Relaxed crystal structures

Bi2Ni2O5 (I4/mmm), relaxed in r2SCAN+U+rVV10:
{"group": "I4/mmm", "cell": {"a": 3.315, "c": 22.395}, "sites": [["Bi", "4e", 0, 0, 0.093], ["Ni", "4e", 0, 0, 0.2937], ["O", "2a", 0, 0, 0], ["O", "4e", 0, 0, 0.2066], ["O", "4e", 0, 0, 0.3851]]}

Bi2Ni2O5 (P21/c), relaxed in r2SCAN+U+rVV10:
{"group": "P2_1/c", "cell": {"a": 4.056, "b": 21.037, "c": 5.594, "beta": 90.81}, "sites": [["Bi", "4e", 0.1347, 0.1926, 0.0448], ["Bi", "4e", 0.2438, 0.0703, 0.5052], ["Ni", "4e", 0.2493, 0.5494, 0.5434], ["Ni", "4e", 0.2546, 0.6806, 0.0161], ["O", "4e", 0.1748, 0.7435, 0.7401], ["O", "4e", 0.221, 0.6264, 0.3407], ["O", "4e", 0.249, 0.5947, 0.8533], ["O", "4e", 0.2512, 0.037, 0.8797], ["O", "4e", 0.2527, 0.1715, 0.479]]}

Bi2Ni2O5 (P-1), relaxed in r2SCAN+U+rVV10:
{"group": "P-1", "cell": {"a": 5.212, "b": 6.003, "c": 8.418, "alpha": 98.63, "beta": 100.21, "gamma": 90.23}, "sites": [["Bi", "2i", 0.032, 0.3046, 0.1683], ["Bi", "2i", 0.4206, 0.2355, 0.8335], ["Ni", "2i", 0.2383, 0.1003, 0.4808], ["Ni", "2i", 0.2798, 0.6336, 0.5208], ["O", "2i", 0.1318, 0.9009, 0.6391], ["O", "2i", 0.1569, 0.4394, 0.6917], ["O", "2i", 0.2642, 0.5268, 0.0561], ["O", "2i", 0.3383, 0.3525, 0.3721], ["O", "2i", 0.3994, 0.8328, 0.3709]]}

Bi2Ni2O5 (P2), relaxed in r2SCAN+U+rVV10:
{"group": "P2", "cell": {"a": 5.085, "b": 5.78, "c": 35.016, "beta": 95.36}, "sites": [["O", "1a", 0, 0.02, 0], ["O", "1a", 0, 0.52, 0], ["Bi", "2e", 0.2327, 0.209, 0.045], ["Bi", "2e", 0.8153, 0.7062, 0.0445], ["O", "2e", 0.1571, 0.87, 0.0701], ["O", "2e", 0.9194, 0.3695, 0.0696], ["O", "2e", 0.4391, 0.1847, 0.1112], ["O", "2e", 0.675, 0.6784, 0.1092], ["Bi", "2e", 0.3675, 0.8425, 0.1343], ["Bi", "2e", 0.787, 0.3451, 0.1361], ["O", "2e", 0.6219, 1.0233, 0.1784], ["O", "2e", 0.6249, 0.538, 0.1816], ["Bi", "2e", 0.8515, 0.8351, 0.2203], ["Bi", "2e", 0.4605, 0.3379, 0.2314], ["O", "2e", 0.8251, 0.1707, 0.2484], ["O", "2e", 0.5783, 0.6809, 0.2542], ["O", "2e", 0.4226, 0.2917, 0.2944], ["Bi", "2e", 0.8173, 0.4516, 0.3182], ["Bi", "2e", 0.2658, 0.972, 0.3162], ["O", "2e", 0.6053, 0.4637, 0.366], ["O", "2e", 0.5622, 0.9628, 0.3607], ["O", "2e", 0.0692, 0.195, 0.3547], ["O", "2e", 0.0755, 0.7084, 0.361], ["Ni", "2e", 0.9446, 0.4676, 0.3989], ["Ni", "2e", 0.9251, 0.96, 0.3924], ["Ni", "2e", 0.4353, 0.2162, 0.3945], ["Ni", "2e", 0.4326, 0.7111, 0.3945], ["O", "2e", 0.7911, 0.2099, 0.4301], ["O", "2e", 0.7906, 0.7183, 0.4309], ["O", "2e", 0.295, 0.4616, 0.4308], ["O", "2e", 0.2841, 0.9657, 0.429], ["Ni", "2e", 0.1452, 0.2111, 0.4651], ["Ni", "2e", 0.1459, 0.7168, 0.4652], ["Ni", "2e", 0.6464, 0.4637, 0.4654], ["Ni", "2e", 0.6431, 0.9645, 0.4648], ["O", "1d", 0.5, 0.2132, 0.5], ["O", "1d", 0.5, 0.7149, 0.5], ["O", "1b", 0, 0.4639, 0.5], ["O", "1b", 0, 0.964, 0.5]]}

Bi2Ni2O5 (P-1), relaxed in r2SCAN+U+rVV10:
{"group": "P-1", "cell": {"a": 5.085, "b": 5.836, "c": 33.811, "alpha": 90.43, "beta": 88.34, "gamma": 90.06}, "sites": [["O", "2i", 0.1295, 0.8474, 0.0206], ["O", "2i", 0.3626, 0.3475, 0.0206], ["Bi", "2i", 0.0336, 0.1828, 0.0466], ["Bi", "2i", 0.4486, 0.6831, 0.0466], ["O", "2i", 0.2325, 0.9992, 0.0928], ["O", "2i", 0.2322, 0.4992, 0.0928], ["Bi", "2i", 0.4287, 0.1879, 0.1392], ["Bi", "2i", 0.0169, 0.6875, 0.139], ["O", "2i", 0.3392, 0.8516, 0.1648], ["O", "2i", 0.0959, 0.3513, 0.1647], ["O", "2i", 0.5855, 0.1705, 0.2068], ["O", "2i", 0.8324, 0.6699, 0.2065], ["Bi", "2i", 0.5024, 0.8314, 0.2323], ["Bi", "2i", 0.9072, 0.3319, 0.2323], ["O", "2i", 0.7333, 1.0111, 0.278], ["O", "2i", 0.6622, 0.5138, 0.2783], ["Bi", "2i", 0.9682, 0.7556, 0.3124], ["Bi", "2i", 0.4102, 0.255, 0.313], ["O", "2i", 0.7096, 0.7456, 0.3599], ["O", "2i", 0.6743, 0.2453, 0.3577], ["O", "2i", 0.198, 0.4909, 0.3561], ["O", "2i", 0.1875, -0.0073, 0.356], ["Ni", "2i", 0.0282, 0.7455, 0.3952], ["Ni", "2i", 0.0147, 0.2452, 0.3901], ["Ni", "2i", 0.5221, 0.499, 0.3922], ["Ni", "2i", 0.52, -0.0074, 0.3917], ["O", "2i", 0.8487, 0.4945, 0.4284], ["O", "2i", 0.8471, -0.0003, 0.4284], ["O", "2i", 0.3519, 0.7473, 0.4288], ["O", "2i", 0.3433, 0.2464, 0.4278], ["Ni", "2i", 0.1742, 0.4963, 0.4642], ["Ni", "2i", 0.1739, 0.0007, 0.4642], ["Ni", "2i", 0.6748, 0.7487, 0.4644], ["Ni", "2i", 0.6725, 0.2483, 0.4639], ["O", "2i", -0.0016, 0.25, 0.5002], ["O", "1f", 0.5, 0, 0.5], ["O", "1h", 0.5, 0.5, 0.5]]}

Bi2Ni2O5 (P21212), relaxed in r2SCAN+U+rVV10:
{"group": "P2_12_12", "cell": {"a": 5.516, "b": 10.596, "c": 3.931}, "sites": [["Bi", "4c", 0.248, 0.1151, 0.4832], ["Ni", "4c", 0.2374, 0.3683, 0.9971], ["O", "2a", 0, 0, 0.0382], ["O", "4c", 0.0981, 0.7014, 0.9917], ["O", "4c", 0.1644, 0.4081, 0.4971]]}

Bi2Ni2O5 (C2/m), relaxed in r2SCAN+U+rVV10:
{"group": "C2/m", "cell": {"a": 16.074, "b": 6.049, "c": 5.158, "beta": 102.04}, "sites": [["Bi", "4i", 0.5889, 0, 0.3443], ["Bi", "4i", 0.0725, 0, 0.7955], ["Ni", "4i", 0.7687, 0, 0.5194], ["Ni", "4e", 0.25, 0.25, 0], ["O", "4g", 0, 0.2391, 0], ["O", "4i", 0.6883, 0, 0.1497], ["O", "4i", 0.1775, 0, 0.0999], ["O", "8j", 0.1702, 0.2573, 0.6131]]}

Bi2Ni2O5 (P-1), relaxed in r2SCAN+U+rVV10:
{"group": "P-1", "cell": {"a": 5.079, "b": 5.924, "c": 16.472, "alpha": 85.84, "beta": 83.56, "gamma": 90.11}, "sites": [["Bi", "2i", 0.0157, 0.3023, 0.0959], ["Bi", "2i", 0.1263, 0.3133, 0.7375], ["Bi", "2i", 0.4141, 0.8031, 0.0962], ["Bi", "2i", 0.4332, 0.1878, 0.2609], ["Ni", "2i", 0.0569, 0.1058, 0.575], ["Ni", "2i", 0.0573, 0.612, 0.5748], ["Ni", "2i", 0.4373, 0.6385, 0.4212], ["Ni", "2i", 0.4472, 0.1416, 0.432], ["O", "2i", 0.1077, 0.6511, 0.0438], ["O", "2i", 0.1133, 0.6559, 0.3551], ["O", "2i", 0.1477, 0.1563, 0.3595], ["O", "2i", 0.1433, 0.9613, 0.1912], ["O", "2i", 0.2208, 0.4581, 0.1904], ["O", "2i", 0.2471, 0.8725, 0.4993], ["O", "2i", 0.2538, 0.3784, 0.5012], ["O", "2i", 0.3619, 0.0995, 0.6487], ["O", "2i", 0.3593, 0.1508, 0.0432], ["O", "2i", 0.3713, 0.5962, 0.6496]]}
